Relaxed surfaces of ThAgTeN (P4/nmm)

Miller indices refer to the conventional cell with roughly a = 4.1 Å, c = 10.0 Å. A slab's termination, or an adsorbate's site, needn't be the most stable one. Unless it was free, the lattice is the bulk crystal's, which may come from another functional.

A (001) slab (8 Ag, 8 N, 8 Te and 8 Th atoms), relaxed in r2SCAN with the first 16 atoms held:
32
Lattice="5.9124 0 0 0 5.9124 0 0 0 35.9239" pbc="T T F"
Te 1.478 0 13.926
Te 4.434 2.956 13.926
Ag 0 1.478 15.944
Ag 2.956 1.478 15.944
Ag 0 4.434 15.944
Ag 2.956 4.434 15.944
Te 4.434 0 17.962
Te 1.478 2.956 17.962
Th 1.478 0 19.903
Th 4.434 2.956 19.903
N 0 1.478 21.02
N 2.956 1.478 21.02
N 0 4.434 21.02
N 2.956 4.434 21.02
Th 4.434 0 22.137
Th 1.478 2.956 22.137
Te 4.434 0 7.92
Th 1.478 0 9.768
Th 4.434 2.956 9.768
N 0.022 1.5 10.871
N 2.935 1.5 10.871
N 0.022 4.413 10.871
N 2.935 4.413 10.871
Th 4.434 0 11.934
Th 1.478 2.956 12.028
Te 1.478 0 24.089
Te 4.434 2.956 24.089
Ag 0.04 1.518 26.107
Ag 2.917 1.518 26.107
Ag 0.04 4.395 26.107
Ag 2.917 4.395 26.107
Te 1.478 2.956 28.034

A (102) slab (8 Ag, 8 N, 8 Te and 8 Th atoms), relaxed in r2SCAN:
32
Lattice="4.1807 0 0 0 13.152 0 0 0 26.9148" pbc="T T F"
Te 3.136 3.016 7.89
N 3.136 12.516 8.102
Ag 3.136 5.838 8.328
Th 1.045 0.185 8.7
Te 1.045 7.636 8.89
Th 3.136 10.374 8.916
Ag 1.045 4.249 9.306
N 1.045 11.219 9.598
Ag 3.136 3.167 10.846
N 3.136 9.91 11.186
Te 3.136 0.394 11.432
Th 3.136 7.674 11.924
Th 1.045 10.731 11.933
Te 1.045 4.859 12.15
Ag 1.045 2.031 12.634
N 1.045 8.518 12.688
N 3.136 7.154 14.227
Ag 3.136 0.489 14.281
Te 3.136 10.813 14.765
Th 3.136 4.941 14.982
Th 1.045 7.999 14.991
Te 1.045 2.126 15.482
N 1.045 5.763 15.729
Ag 1.045 12.506 16.069
N 3.136 4.454 17.317
Ag 3.136 11.423 17.608
Th 1.045 5.298 17.998
Te 3.136 8.036 18.025
Th 3.136 2.335 18.215
Ag 1.045 9.834 18.587
N 1.045 3.157 18.813
Te 1.045 12.656 19.025

A (001) slab (4 Ag, 4 N, 4 Te and 4 Th atoms), relaxed in r2SCAN with the first 7 atoms held:
16
Lattice="4.1807 0 0 0 4.1807 0 0 0 33.9829" pbc="T T F"
Ag 3.136 1.045 14.003
Ag 1.045 3.136 14.003
Te 3.136 3.136 16.021
Th 1.045 1.045 17.962
N 3.136 1.045 19.079
N 1.045 3.136 19.079
Th 3.136 3.136 20.196
Th 1.045 1.045 7.867
N 3.136 1.045 8.904
N 1.045 3.136 8.904
Th 3.136 3.136 10.076
Te 1.045 1.045 11.934
Te 1.045 1.045 22.094
Ag 3.136 1.045 24.212
Ag 1.045 3.136 24.212
Te 3.136 3.136 26.059

A (103) slab (8 Ag, 8 N, 8 Te and 8 Th atoms), relaxed in r2SCAN with the first 12 atoms held:
32
Lattice="4.1807 0 0 0 16.1359 0 0 0 26.3947" pbc="T T F"
Th 1.045 12.777 11.308
Te 3.136 15.623 11.502
Ag 3.136 2.381 11.755
N 1.045 10.449 11.755
Ag 1.045 0.756 13.071
N 3.136 8.824 13.071
Te 1.045 3.651 13.324
Th 3.136 6.497 13.518
Th 1.045 9.527 13.939
Te 3.136 12.373 14.132
N 1.045 7.2 14.386
Ag 3.136 15.267 14.386
N 3.136 15.443 8.08
Th 3.136 13.23 8.315
Te 3.136 2.789 8.714
Th 1.045 16.131 8.878
N 1.045 13.771 9.129
Ag 3.136 5.433 9.622
N 3.136 12.057 10.336
Ag 1.045 3.712 10.418
Te 1.045 7.086 10.449
Th 3.136 9.709 10.962
N 3.136 5.539 15.626
Te 1.045 0.502 15.91
Ag 1.045 13.868 15.985
Th 3.136 3.272 16.067
Th 1.045 6.233 16.495
N 1.045 3.972 16.824
Te 3.136 8.858 16.91
Ag 3.136 12.271 17.037
Ag 1.045 10.432 17.783
Te 1.045 12.97 18.704

A (101) slab (6 Ag, 6 N, 6 Te and 6 Th atoms), relaxed in r2SCAN with the first 8 atoms held:
24
Lattice="4.1807 0 0 0 10.9791 0 0 0 26.135" pbc="T T F"
Th 3.136 5.568 11.676
Ag 3.136 1.112 12.101
N 1.045 6.601 12.101
Te 1.045 2.978 12.87
Te 3.136 9.429 13.266
Ag 1.045 0.316 14.034
N 3.136 5.805 14.034
Th 1.045 6.838 14.459
Th 3.136 7.161 8.068
N 1.045 7.986 8.361
Ag 3.136 2.752 8.829
Te 1.045 4.598 8.768
Te 3.136 10.978 9.229
N 3.136 7.438 10.24
Ag 1.045 1.547 10.292
Th 1.045 8.517 10.628
Th 3.136 3.89 15.507
Ag 3.136 10.86 15.843
N 1.045 4.969 15.895
Te 1.045 1.429 16.906
Ag 1.045 9.655 17.306
Te 3.136 7.809 17.367
N 3.136 4.421 17.774
Th 1.045 5.245 18.067

A (001) slab (16 Ag, 16 N, 16 Te and 16 Th atoms), relaxed in r2SCAN with the first 32 atoms held:
64
Lattice="5.9124 0 0 0 11.8249 0 0 0 35.9239" pbc="T T F"
Te 0 1.478 13.926
Te 2.956 4.434 13.926
Te 0 7.391 13.926
Te 2.956 10.347 13.926
Ag 1.478 0 15.944
Ag 4.434 0 15.944
Ag 1.478 2.956 15.944
Ag 4.434 2.956 15.944
Ag 1.478 5.912 15.944
Ag 4.434 5.912 15.944
Ag 1.478 8.869 15.944
Ag 4.434 8.869 15.944
Te 2.956 1.478 17.962
Te 0 4.434 17.962
Te 2.956 7.391 17.962
Te 0 10.347 17.962
Th 0 1.478 19.903
Th 2.956 4.434 19.903
Th 0 7.391 19.903
Th 2.956 10.347 19.903
N 1.478 0 21.02
N 4.434 0 21.02
N 1.478 2.956 21.02
N 4.434 2.956 21.02
N 1.478 5.912 21.02
N 4.434 5.912 21.02
N 1.478 8.869 21.02
N 4.434 8.869 21.02
Th 2.956 1.478 22.137
Th 0 4.434 22.137
Th 2.956 7.391 22.137
Th 0 10.347 22.137
Te 0 4.434 7.922
Te 0 10.347 7.922
Th 0 1.478 9.769
Th 2.956 4.434 9.769
Th 0 7.39 9.769
Th 2.956 10.347 9.769
N 1.5 0.021 10.873
N 4.413 0.021 10.873
N 1.5 2.935 10.873
N 4.413 2.935 10.873
N 1.5 5.934 10.873
N 4.413 5.934 10.873
N 1.5 8.847 10.873
N 4.413 8.847 10.873
Th 0 4.434 11.936
Th 0 10.347 11.936
Th 2.956 1.478 12.029
Th 2.956 7.391 12.029
Te 5.88 1.485 24.062
Te 0.02 7.424 24.073
Te 2.96 10.288 24.052
Te 2.967 4.452 24.155
Ag 1.457 11.768 25.928
Ag 1.549 2.779 26.007
Ag 4.344 8.662 26.033
Ag 4.408 11.785 25.99
Ag 4.325 2.779 26.069
Ag 3.213 6.026 26.297
Ag 1.266 8.141 26.393
Ag 2.889 10.386 27.919
Te 2.873 1.309 28.074
Te 3.084 7.757 28.393
